Relaxed surfaces of Tl2S2SrXe (P-3m1)

Miller indices refer to the conventional cell with roughly a = 4.2 Å, c = 27.4 Å. A slab's termination, or an adsorbate's site, needn't be the most stable one. Unless it was free, the lattice is the bulk crystal's, which may come from another functional.

A (0001) slab (8 S, 4 Sr, 8 Tl and 4 Xe atoms), relaxed in r2SCAN+rVV10 with the first 20 atoms held:
24
Lattice="4.2305 0 0 0 7.3274 0 0 0 42.3789" pbc="T T F"
S 2.115 1.221 12.922
S 0 4.885 12.922
Sr 0 2.442 14.631
Sr 2.115 6.106 14.631
S 0 0 16.34
S 2.115 3.664 16.34
Tl 2.115 1.221 18.009
Tl 0 4.885 18.009
Tl 0 2.442 20.758
Tl 2.115 6.106 20.758
S 0 0 22.428
S 2.115 3.664 22.428
Sr 2.115 1.221 24.136
Sr 0 4.885 24.136
S 0 2.442 25.845
S 2.115 6.106 25.845
Tl 0 0 27.535
Tl 2.115 3.664 27.535
Xe 0 2.442 31.067
Xe 2.115 6.106 31.067
Xe 2.115 1.178 7.759
Tl 2.115 3.667 11.243
Tl 0 7.321 11.245
Xe 0 4.899 34.667

A (0001) slab (4 S, 2 Sr, 4 Tl and 2 Xe atoms), relaxed in r2SCAN+rVV10 with the first 8 atoms held:
12
Lattice="4.2305 0 0 -2.1152 3.6637 0 0 0 38.7673" pbc="T T F"
S 2.115 1.221 12.922
Sr 0 2.442 14.631
S 0 0 16.34
Tl 2.115 1.221 18.009
Tl 0 2.442 20.758
S 0 0 22.428
Sr 2.115 1.221 24.136
S 0 2.442 25.845
Xe 2.115 1.221 7.768
Tl 0 0 11.246
Tl 0 0 27.521
Xe 0 2.442 30.999

A (0001) slab (4 S, 2 Sr, 4 Tl and 2 Xe atoms), relaxed in r2SCAN+rVV10 with the first 8 atoms held:
12
Lattice="4.2305 0 0 -2.1152 3.6637 0 0 0 38.8462" pbc="T T F"
S 0 0 12.807
Tl 2.115 1.221 14.476
Tl 0 2.442 17.226
S 0 0 18.895
Sr 2.115 1.221 20.603
S 0 2.442 22.313
Tl 0 0 24.002
Xe 0 2.442 27.535
Tl 0 0 7.701
S 2.115 1.221 9.379
Sr 0 2.442 11.095
Xe 2.115 1.221 31.127

A (0001) slab (8 S, 4 Sr, 8 Tl and 4 Xe atoms), relaxed in r2SCAN+rVV10 with the first 12 atoms held:
24
Lattice="4.2305 0 0 -2.1152 3.6637 0 0 0 65.7462" pbc="T T F"
Tl 0 2.442 20.758
S 0 0 22.428
Sr 2.115 1.221 24.136
S 0 2.442 25.845
Tl 0 0 27.535
Xe 0 2.442 31.067
Xe 2.115 1.221 34.679
Tl 0 0 38.212
S 2.115 1.221 39.901
Sr 0 2.442 41.61
S 0 0 43.318
Tl 2.115 1.221 44.988
Xe 2.115 1.221 7.875
Tl 0 0 11.356
S 2.115 1.221 13.03
Sr 0 2.442 14.743
S 0 0 16.456
Tl 2.115 1.221 18.106
Tl 0 2.442 47.64
S 0 0 49.29
Sr 2.115 1.221 51.003
S 0 2.442 52.717
Tl 0 0 54.39
Xe 0 2.442 57.871
